Relaxed point defects in CrV2B6 (P6/mmm)

Each is one defect in a periodic cell, named by the atoms that it adds and removes. Nearby atoms may have rearranged, and its site needn't be the most stable one. Unless it was free, the lattice is the bulk crystal's, which may come from another functional.

One interstitial H atom (B12Cr2HV4, net moment 2.8 μB), relaxed in r2SCAN with the lattice free:
19
Lattice="5.1824 0.0026 0 2.589 -4.4893 0 0 0 -6.119" pbc="T T T"
B 6.013 -4.482 -4.657
B 3.416 -3.006 -4.662
B 4.29 -1.491 -4.67
B 6.021 -1.493 -4.657
B 6.879 -2.995 -4.639
B 1.694 -0.002 -4.639
Cr 2.592 -4.433 -3.103
V 5.173 -3.025 -3.103
V 2.521 -1.494 -3.103
H 4.289 -1.494 -3.103
B 6.879 -2.995 -1.566
B 1.694 -0.002 -1.566
B 6.013 -4.482 -1.548
B 3.416 -3.006 -1.543
B 4.29 -1.491 -1.536
B 6.021 -1.493 -1.548
Cr 7.745 -4.482 -0.043
V 5.151 -2.998 -0.043
V 2.555 -1.499 -0.043
